Relaxed point defects in ZrNi2Si2 (I4/mmm)

Each is one defect in a periodic cell, named by the atoms that it adds and removes. Nearby atoms may have rearranged, and its site needn't be the most stable one. Unless it was free, the lattice is the bulk crystal's, which may come from another functional.

One Zr vacancy (Ni24Si24Zr11), relaxed in r2SCAN:
59
Lattice="0 0 9.6347 -7.5042 7.5042 0 -1.876 -9.3802 -4.8174" pbc="T T T"
Ni -1.876 -7.484 -2.39
Ni -3.75 -5.639 -2.414
Ni -5.639 -3.75 -2.414
Ni -7.484 -1.876 -2.39
Ni -5.643 -0.001 -2.403
Ni -7.505 1.861 -2.403
Si -1.879 -5.607 -1.16
Si -5.607 -1.879 -1.16
Si -1.85 -1.85 -1.16
Si -5.622 1.882 -1.163
Zr -3.761 -3.761 0
Zr -7.506 -0.002 0
Zr -3.746 0.002 0
Zr -7.502 3.758 0
Zr -3.752 3.752 0
Si -1.879 -5.607 1.16
Si -5.607 -1.879 1.16
Si -1.85 -1.85 1.16
Si -1.848 1.848 1.157
Si -5.622 1.882 1.163
Si -5.656 5.656 1.157
Ni -1.876 -7.484 2.39
Ni -3.75 -5.639 2.414
Ni -5.639 -3.75 2.414
Ni -1.875 -3.737 2.414
Ni -7.484 -1.876 2.39
Ni -3.737 -1.875 2.414
Ni -5.643 -0.001 2.403
Ni -1.896 0 2.427
Ni -7.505 1.861 2.403
Ni -3.741 1.874 2.403
Ni -5.63 3.763 2.403
Ni -7.504 5.608 2.427
Si -3.758 -3.758 3.655
Si -7.53 -0.026 3.657
Si -3.773 0.002 3.658
Si 0 0 3.652
Si -7.502 3.731 3.658
Si -3.752 3.752 3.652
Zr -1.879 -5.634 4.817
Zr -5.634 -1.879 4.817
Zr -1.874 -1.874 4.817
Zr -5.619 1.885 4.817
Zr -1.874 1.874 4.817
Zr -5.63 5.63 4.817
Si -3.758 -3.758 5.98
Si -7.53 -0.026 5.978
Si -3.773 0.002 5.977
Si 0 0 5.982
Si -7.502 3.731 5.977
Si -3.752 3.752 5.983
Ni -1.875 -3.737 7.221
Ni -3.737 -1.875 7.221
Ni -1.896 0 7.207
Ni -3.741 1.874 7.232
Ni -5.63 3.763 7.232
Ni -7.504 5.608 7.207
Si -1.848 1.848 8.477
Si -5.656 5.656 8.477

One Ni vacancy (Ni23Si24Zr12), relaxed in r2SCAN:
59
Lattice="0 0 9.6347 -7.5042 7.5042 0 -1.876 -9.3802 -4.8174" pbc="T T T"
Zr -5.608 -5.638 -4.799
Si -3.615 -7.505 -3.558
Ni -3.781 -5.6 -2.409
Ni -5.628 -3.752 -2.409
Ni -1.872 -3.789 -2.404
Ni -7.476 -1.905 -2.409
Ni -5.665 0.004 -2.413
Si -1.877 -9.243 -1.259
Si -1.875 -5.765 -1.259
Si -5.611 -1.873 -1.159
Si -1.872 -1.886 -1.171
Si -5.608 1.878 -1.156
Zr -3.742 -3.772 -0.018
Zr -7.514 -3.732 -0.018
Zr -7.498 0.002 -0.015
Zr -3.732 0.005 0.015
Zr -0.002 -0.007 0.015
Zr -7.509 3.732 -0.015
Si -1.878 -9.374 1.123
Si -1.874 -5.634 1.123
Si -5.622 -5.628 1.163
Si -5.634 -1.876 1.163
Si -1.878 -1.896 1.156
Si -5.618 1.872 1.171
Si -5.632 5.611 1.159
Ni -1.876 -7.504 2.409
Ni -3.738 -5.642 2.409
Ni -5.628 -3.752 2.409
Ni -1.878 -3.765 2.405
Ni -7.519 -1.862 2.409
Ni -3.76 -1.884 2.409
Ni -5.641 -0.002 2.413
Ni -1.907 -0.031 2.409
Ni -7.513 1.867 2.409
Ni -3.716 1.872 2.404
Ni -5.634 3.746 2.409
Ni -7.508 5.665 2.413
Si -7.508 3.762 3.646
Si -3.746 -7.506 3.694
Si -3.752 -3.758 3.654
Si -7.504 -3.746 3.654
Si -7.51 0.002 3.694
Si -3.772 -0.002 3.661
Si -3.769 3.749 3.658
Zr -1.874 -5.622 4.833
Zr -5.648 -1.866 4.835
Zr -1.872 -1.856 4.803
Zr -5.649 1.872 4.832
Zr -1.883 1.874 4.802
Si -3.749 -3.735 5.976
Si -3.762 0.004 5.989
Si -7.502 3.772 5.974
Si -7.641 0.001 6.076
Ni -3.746 -1.87 7.226
Ni -1.867 0.009 7.226
Ni -7.473 1.907 7.226
Ni -3.739 1.878 7.23
Ni -5.62 3.76 7.226
Ni -7.503 5.641 7.222

One Si vacancy (Ni24Si23Zr12), relaxed in r2SCAN:
59
Lattice="0 0 9.6347 -7.5042 7.5042 0 -1.876 -9.3802 -4.8174" pbc="T T T"
Ni -3.746 -5.651 -2.415
Ni -1.876 -3.764 -2.388
Ni -5.651 -3.746 -2.415
Ni -3.764 -1.876 -2.388
Ni -5.652 -0.007 -2.418
Ni -7.511 1.852 -2.418
Ni -1.875 -7.598 -2.332
Ni -7.598 -1.875 -2.332
Si -1.875 -5.661 -1.161
Si -5.661 -1.875 -1.161
Si -1.862 -1.862 -1.176
Si -5.628 1.876 -1.157
Zr -3.751 -3.751 -0.001
Zr -7.475 0.029 0.004
Zr -3.752 -0.002 0.007
Zr -7.506 3.752 0.007
Zr -3.752 3.752 0.002
Si -1.873 -5.621 1.17
Si -5.621 -1.873 1.17
Si -1.845 -1.845 1.169
Si -1.845 1.845 1.171
Si -5.623 1.881 1.175
Si -5.659 5.659 1.171
Ni -1.873 -7.549 2.344
Ni -7.549 -1.873 2.344
Ni -3.747 -5.632 2.422
Ni -5.632 -3.747 2.422
Ni -1.869 -3.728 2.399
Ni -3.728 -1.869 2.399
Ni -5.616 0 2.429
Ni -7.504 1.888 2.429
Ni -3.729 1.869 2.402
Ni -5.635 3.775 2.402
Ni -1.782 -0.001 2.486
Ni -7.505 5.722 2.486
Si -7.519 -0.015 3.641
Si -3.752 -3.752 3.66
Si -3.719 -0.001 3.657
Si -7.505 3.785 3.657
Si -3.752 3.752 3.656
Zr -1.875 -5.628 4.824
Zr -5.628 -1.875 4.824
Zr -1.905 -1.905 4.821
Zr -5.629 1.875 4.817
Zr -1.903 1.903 4.819
Zr -5.601 5.601 4.819
Si 0 0 5.743
Si -3.757 -3.757 5.993
Si -7.535 -0.031 5.986
Si -3.759 -0.003 5.988
Si -7.508 3.745 5.988
Si -3.752 3.752 5.989
Ni -1.831 -0.003 7.161
Ni -3.748 1.871 7.239
Ni -5.634 3.756 7.239
Ni -7.507 5.673 7.161
Si -1.856 1.856 8.462
Si -5.648 5.648 8.462
Zr 0 0 9.632
